Relaxed surfaces of CeNiRh2B (P4mm)

Miller indices refer to the conventional cell with roughly a = 4.0 Å, c = 4.5 Å. A slab's termination, or an adsorbate's site, needn't be the most stable one. Unless it was free, the lattice is the bulk crystal's, which may come from another functional.

A (001) slab (2 B, 2 Ce, 2 Ni and 4 Rh atoms), relaxed in r2SCAN with the first 5 atoms held:
10
Lattice="3.9809 0 0 0 3.9809 0 0 0 23.1678" pbc="T T F"
Rh 1.99 0 10.033
Rh 0 1.99 10.033
B 1.99 1.99 10.894
Ce 0 0 12.274
Ni 1.99 1.99 12.841
Ce 0 0 7.948
Ni 1.99 1.99 8.338
Rh 1.99 0 14.486
Rh 0 1.99 14.486
B 1.99 1.99 15.029

A (001) slab (2 B, 2 Ce, 2 Ni and 4 Rh atoms), relaxed in r2SCAN with the first 5 atoms held:
10
Lattice="3.9809 0 0 0 3.9809 0 0 0 23.1678" pbc="T T F"
Ce 0 0 6.698
Ni 1.99 1.99 7.088
Rh 1.99 0 8.783
Rh 0 1.99 8.783
B 1.99 1.99 9.644
Ce 0 0 11.144
Ni 1.99 1.99 11.586
Rh 1.99 0 13.276
Rh 0 1.99 13.276
B 1.99 1.99 13.804

A (001) slab (2 B, 2 Ce, 2 Ni and 4 Rh atoms), relaxed in r2SCAN with the first 5 atoms held:
10
Lattice="3.9809 0 0 0 3.9809 0 0 0 23.1678" pbc="T T F"
B 1.99 1.99 6.889
Rh 1.99 0 7.431
Rh 0 1.99 7.431
Ni 1.99 1.99 9.077
Ce 0 0 9.644
B 1.99 1.99 11.055
Rh 1.99 0 11.924
Rh 0 1.99 11.924
Ni 1.99 1.99 13.617
Ce 0 0 14.002

A (001) slab with N added as an adsorbate (4 B, 4 Ce, 1 N, 4 Ni and 8 Rh atoms), relaxed in r2SCAN with the first 10 atoms held:
21
Lattice="3.9809 3.9809 0 -3.9809 3.9809 0 0 0 23.1678" pbc="T T F"
B -1.99 1.99 6.889
B 1.99 1.99 6.889
Rh 0 1.99 7.431
Rh -1.99 3.981 7.431
Rh 1.99 3.981 7.431
Rh 0 5.971 7.431
Ni -1.99 1.99 9.077
Ni 1.99 1.99 9.077
Ce 0 0 9.644
Ce 0 3.981 9.644
B -1.98 5.967 11.06
B 1.98 5.967 11.06
Rh -1.992 3.977 11.927
Rh 1.992 3.977 11.927
Rh 0 5.967 11.888
Rh 0 1.992 11.999
Ni -1.888 5.968 13.629
Ni 1.888 5.968 13.629
Ce 0 0.18 14.091
Ce 0 3.791 14.099
N 0 5.964 14.133

A (001) slab with N added as an adsorbate (4 B, 4 Ce, 1 N, 4 Ni and 8 Rh atoms), relaxed in r2SCAN with the first 10 atoms held:
21
Lattice="3.9809 3.9809 0 -3.9809 3.9809 0 0 0 23.1678" pbc="T T F"
B -1.99 1.99 6.889
B 1.99 1.99 6.889
Rh 0 1.99 7.431
Rh -1.99 3.981 7.431
Rh 1.99 3.981 7.431
Rh 0 5.971 7.431
Ni -1.99 1.99 9.077
Ni 1.99 1.99 9.077
Ce 0 0 9.644
Ce 0 3.981 9.644
B -1.957 1.997 11.057
B 1.957 1.997 11.057
Rh 0 5.978 11.807
Rh -1.988 3.987 11.931
Rh 1.988 3.987 11.931
Rh 0 1.996 12.032
Ni -1.81 5.977 13.628
Ni 1.81 5.977 13.628
Ce 0 0.144 14.067
Ce 0 3.848 14.078
N 0 5.977 14.448

A (001) slab with O added as an adsorbate (4 B, 4 Ce, 4 Ni, 1 O and 8 Rh atoms), relaxed in r2SCAN with the first 10 atoms held:
21
Lattice="3.9809 3.9809 0 -3.9809 3.9809 0 0 0 23.1678" pbc="T T F"
B -1.99 1.99 6.889
B 1.99 1.99 6.889
Rh 0 1.99 7.431
Rh -1.99 3.981 7.431
Rh 1.99 3.981 7.431
Rh 0 5.971 7.431
Ni -1.99 1.99 9.077
Ni 1.99 1.99 9.077
Ce 0 0 9.644
Ce 0 3.981 9.644
B 1.961 5.999 11.049
B 1.959 2.02 11.067
Rh -0.034 2.006 11.917
Rh -2.022 3.993 11.893
Rh 1.965 3.991 11.921
Rh -0.029 5.984 11.917
Ni 1.955 2.109 13.57
Ni 1.958 5.952 13.563
Ce -3.866 4.037 14.086
Ce -0.173 4.039 14.09
O -2.017 4.859 15.012

A (001) slab with O added as an adsorbate (4 B, 4 Ce, 4 Ni, 1 O and 8 Rh atoms), relaxed in r2SCAN with the first 10 atoms held:
21
Lattice="3.9809 3.9809 0 -3.9809 3.9809 0 0 0 23.1678" pbc="T T F"
B -1.99 1.99 6.889
B 1.99 1.99 6.889
Rh 0 1.99 7.431
Rh -1.99 3.981 7.431
Rh 1.99 3.981 7.431
Rh 0 5.971 7.431
Ni -1.99 1.99 9.077
Ni 1.99 1.99 9.077
Ce 0 0 9.644
Ce 0 3.981 9.644
B -1.958 1.988 11.056
B 1.958 1.988 11.056
Rh 0 5.969 11.816
Rh -1.99 3.979 11.947
Rh 1.99 3.979 11.947
Rh 0 1.988 12.053
Ni -1.867 5.969 13.638
Ni 1.867 5.969 13.638
Ce 0 0.011 14.041
Ce 0 3.965 14.041
O 0 5.969 14.9

A (001) slab (4 B, 4 Ce, 4 Ni and 8 Rh atoms), relaxed in r2SCAN with the first 10 atoms held:
20
Lattice="3.9809 3.9809 0 -3.9809 3.9809 0 0 0 23.1678" pbc="T T F"
B -1.99 1.99 6.889
B 1.99 1.99 6.889
Rh 0 1.99 7.431
Rh -1.99 3.981 7.431
Rh 1.99 3.981 7.431
Rh 0 5.971 7.431
Ni -1.99 1.99 9.077
Ni 1.99 1.99 9.077
Ce 0 0 9.644
Ce 0 3.981 9.644
B 1.98 2.001 11.057
B 1.98 5.978 11.058
Rh -0.011 1.999 11.927
Rh -2.002 3.99 11.926
Rh 1.981 3.99 11.928
Rh -0.011 5.98 11.927
Ni 1.979 2.001 13.616
Ni 1.979 5.982 13.614
Ce -0.004 0.013 13.999
Ce -0.018 3.994 14

A (001) slab (4 B, 4 Ce, 4 Ni and 8 Rh atoms), relaxed in HSE06+D4 with the first 10 atoms held:
20
Lattice="3.9809 3.9809 0 -3.9809 3.9809 0 0 0 23.1678" pbc="T T F"
B -1.99 1.99 6.889
B 1.99 1.99 6.889
Rh 0 1.99 7.431
Rh -1.99 3.981 7.431
Rh 1.99 3.981 7.431
Rh 0 5.971 7.431
Ni -1.99 1.99 9.077
Ni 1.99 1.99 9.077
Ce 0 0 9.644
Ce 0 3.981 9.644
B -1.99 1.99 11.017
B 1.99 1.99 11.017
Rh 0 1.99 11.835
Rh -1.99 3.981 11.835
Rh 1.99 3.981 11.835
Rh 0 5.971 11.835
Ni -1.99 1.99 13.541
Ni 1.99 1.99 13.541
Ce 0 0 13.833
Ce 0 3.981 13.833

A (001) slab with N added as an adsorbate (4 B, 4 Ce, 1 N, 4 Ni and 8 Rh atoms), relaxed in HSE06+D4 with the first 10 atoms held:
21
Lattice="3.9809 3.9809 0 -3.9809 3.9809 0 0 0 23.1678" pbc="T T F"
B -1.99 1.99 6.889
B 1.99 1.99 6.889
Rh 0 1.99 7.431
Rh -1.99 3.981 7.431
Rh 1.99 3.981 7.431
Rh 0 5.971 7.431
Ni -1.99 1.99 9.077
Ni 1.99 1.99 9.077
Ce 0 0 9.644
Ce 0 3.981 9.644
B -1.976 5.969 11.024
B 1.976 5.969 11.024
Rh -1.99 3.979 11.822
Rh 1.99 3.979 11.822
Rh 0 5.97 11.808
Rh 0 1.989 11.895
Ni -1.904 5.969 13.521
Ni 1.904 5.969 13.521
Ce 0 0.142 13.909
Ce 0 3.835 13.909
N 0 5.969 14.072

A (001) slab with N added as an adsorbate (4 B, 4 Ce, 1 N, 4 Ni and 8 Rh atoms), relaxed in HSE06+D4 with the first 10 atoms held:
21
Lattice="3.9809 3.9809 0 -3.9809 3.9809 0 0 0 23.1678" pbc="T T F"
B -1.99 1.99 6.889
B 1.99 1.99 6.889
Rh 0 1.99 7.431
Rh -1.99 3.981 7.431
Rh 1.99 3.981 7.431
Rh 0 5.971 7.431
Ni -1.99 1.99 9.077
Ni 1.99 1.99 9.077
Ce 0 0 9.644
Ce 0 3.981 9.644
B -1.961 1.994 11.018
B 1.961 1.994 11.018
Rh 0 5.974 11.737
Rh -1.99 3.984 11.826
Rh 1.99 3.984 11.826
Rh 0 1.993 11.936
Ni -1.838 5.975 13.524
Ni 1.838 5.975 13.524
Ce 0 0.098 13.896
Ce 0 3.889 13.896
N 0 5.975 14.312

A (001) slab with O added as an adsorbate (4 B, 4 Ce, 4 Ni, 1 O and 8 Rh atoms), relaxed in HSE06+D4 with the first 10 atoms held:
21
Lattice="3.9809 3.9809 0 -3.9809 3.9809 0 0 0 23.1678" pbc="T T F"
B -1.99 1.99 6.889
B 1.99 1.99 6.889
Rh 0 1.99 7.431
Rh -1.99 3.981 7.431
Rh 1.99 3.981 7.431
Rh 0 5.971 7.431
Ni -1.99 1.99 9.077
Ni 1.99 1.99 9.077
Ce 0 0 9.644
Ce 0 3.981 9.644
B -2.003 2.077 11.008
B 1.978 2.098 11.027
Rh -0.013 2.067 11.833
Rh -2.001 4.066 11.79
Rh 1.98 4.055 11.842
Rh -0.011 6.048 11.833
Ni -2.003 2.042 13.462
Ni 1.977 2.189 13.529
Ce -3.833 4.111 13.895
Ce -0.172 4.111 13.897
O -2.002 4.797 14.858
